Relaxed structures: Fd-3m MgAl2O4(100) on Fd-3m Ge(100)

1 cell of MgAl2O4(100) on 2 of Ge(100), with [01-1] along [001]; the film is strained by −0.8% and −0.8% in the plane and +0.9% along its normal. The learned potential PET-MAD placed the film on the substrate, for up to three pairs of terminations. DFT then relaxed up to 6 Å on each side of the interface, with the rest of the substrate held and the rest of the film rigid, and the same atoms of each slab alone.

The interface (18 Al, 32 Ge, 4 H, 9 Mg and 36 O atoms), relaxed in r2SCAN+rVV10:
99
Lattice="4.0008 4.0008 0 -4.0008 4.0008 0 0 0 56" pbc="T T F"
H -1.188 2.007 6.959
H 1.194 2.016 6.954
H -1.188 6.008 6.959
H 1.194 6.016 6.954
Ge 0.005 2.009 7.899
Ge 0.005 6.01 7.899
Ge 0.003 0.008 9.276
Ge 0.003 4.009 9.276
Ge -1.997 4.005 10.685
Ge 2.004 4.005 10.685
Ge -2 2.005 12.106
Ge 2.001 2.005 12.106
Ge 0 2 13.523
Ge 0 6.001 13.523
Ge 0 0 14.937
Ge 0 4.001 14.937
Ge -2 4.001 16.352
Ge 2 4.001 16.352
Ge -2 2 17.766
Ge 2 2 17.766
Ge 0 2 19.181
Ge 0 6.001 19.181
Ge 0 0 20.595
Ge 0 4.001 20.595
Ge -2 4.001 22.01
Ge 2 4.001 22.01
Ge -2 2 23.424
Ge 2 2 23.424
Ge 0.003 6.011 24.797
Ge 0.006 2.004 24.886
Ge 0.087 4.075 26.249
Ge -0.04 7.942 26.27
Ge -1.97 4.119 27.532
Ge 2.025 4.007 27.837
Ge 1.444 1.934 29.083
Ge -1.484 2.275 29.095
O 0.996 6.141 30.259
O -0.758 3.5 30.427
Al -0.547 5.263 30.364
Mg -3.411 4.192 31.171
O 1.365 3.578 32.221
O -0.427 5.304 32.186
O -0.575 1.404 32.334
Al -0.447 3.31 32.289
Al 1.497 5.372 32.391
O -2.383 3.264 32.525
Mg -1.544 6.436 33.317
O -0.551 3.221 34.226
O 1.651 5.461 34.267
Al -0.456 1.341 34.361
Al -2.455 3.366 34.379
O -2.562 5.262 34.485
O -0.369 7.458 34.489
Mg 0.526 4.348 35.374
O -0.359 1.259 36.283
O -2.568 3.459 36.283
Al -2.463 5.36 36.403
Al -0.463 7.361 36.402
O 1.642 3.26 36.521
O -0.567 5.461 36.521
Mg -1.464 2.359 37.418
O -2.363 5.464 38.317
O -0.563 7.256 38.317
Al 1.537 3.36 38.435
Al -0.464 5.359 38.435
O -0.363 3.462 38.554
O 1.437 5.256 38.554
Mg -3.464 4.359 39.453
O 1.433 3.46 40.349
O -0.359 5.26 40.349
Al -0.463 3.36 40.468
Al 1.537 5.36 40.468
O -0.567 1.46 40.587
O -2.359 3.26 40.587
Mg -1.464 6.36 41.483
O -0.563 3.255 42.382
O 1.637 5.464 42.383
Al -0.464 1.358 42.501
Al -2.464 3.36 42.501
O -2.564 5.256 42.62
O -0.363 7.463 42.62
Mg 0.578 4.314 43.51
O -0.364 1.259 44.427
O -2.565 3.454 44.406
Al -2.45 5.355 44.522
Al -0.462 7.389 44.535
O -0.499 5.502 44.577
O 1.675 3.243 44.693
Mg -1.574 2.259 45.572
Al -0.373 5.339 46.383
O -2.269 5.371 46.364
O -0.465 3.487 46.63
O -0.523 7.208 46.642
Al 1.538 3.232 46.718
O 1.392 5.094 46.76
Mg -3.232 4.449 47.825
Al -0.673 3.088 48.373
O 0.887 2.433 48.452
O -2.131 3.496 49.012

The strained slab of Fd-3m MgAl2O4(100) alone (18 Al, 9 Mg and 36 O atoms), relaxed in r2SCAN+rVV10:
63
Lattice="4.0008 4.0008 0 -4.0008 4.0008 0 0 0 33.6" pbc="T T F"
O -0.283 7.025 7.235
O -1.332 4.003 7.8
Al -0.678 5.562 7.858
Mg -3.332 4.135 8.406
Al -0.556 3.367 9.526
O 1.305 3.52 9.485
O -0.574 1.427 9.621
O -0.299 5.371 9.612
O -2.416 3.177 9.883
Al 1.553 5.282 9.864
Mg 2.477 2.482 10.664
O -0.546 3.235 11.556
Al -0.396 1.371 11.706
Al -2.432 3.359 11.725
O 1.714 5.412 11.671
O -2.523 5.274 11.818
O -0.332 7.473 11.841
Mg 0.529 4.33 12.738
O -0.32 1.272 13.632
O -2.529 3.473 13.632
Al -2.425 5.373 13.752
Al -0.425 7.374 13.751
O 1.681 3.273 13.87
O -0.529 5.474 13.87
Mg -1.425 2.372 14.767
O -2.325 5.477 15.666
O -0.525 7.269 15.666
Al 1.575 3.373 15.784
Al -0.425 5.372 15.784
O -0.324 3.475 15.903
O 1.475 5.269 15.903
Mg -3.426 4.372 16.802
O 1.472 3.473 17.698
O -0.32 5.273 17.698
Al -0.425 3.373 17.817
Al 1.576 5.373 17.817
O -0.529 1.473 17.936
O -2.32 3.273 17.936
Mg -1.425 6.373 18.832
O -0.525 3.268 19.731
O 1.676 5.477 19.732
Al -0.425 1.371 19.85
Al -2.425 3.373 19.85
O -2.526 5.269 19.969
O -0.324 7.476 19.969
Mg 0.617 4.327 20.859
O -0.326 1.272 21.777
O -2.526 3.467 21.756
Al -2.412 5.368 21.871
O -0.461 5.516 21.926
Al -0.423 7.402 21.884
O 1.714 3.256 22.042
Mg -1.536 2.272 22.921
O -2.231 5.384 23.713
Al -0.335 5.352 23.732
O -0.426 3.5 23.979
O -0.485 7.221 23.992
Al 1.577 3.245 24.067
O 1.431 5.107 24.109
Mg -3.194 4.462 25.174
Al -0.635 3.101 25.722
O 0.926 2.446 25.801
O -2.092 3.509 26.361
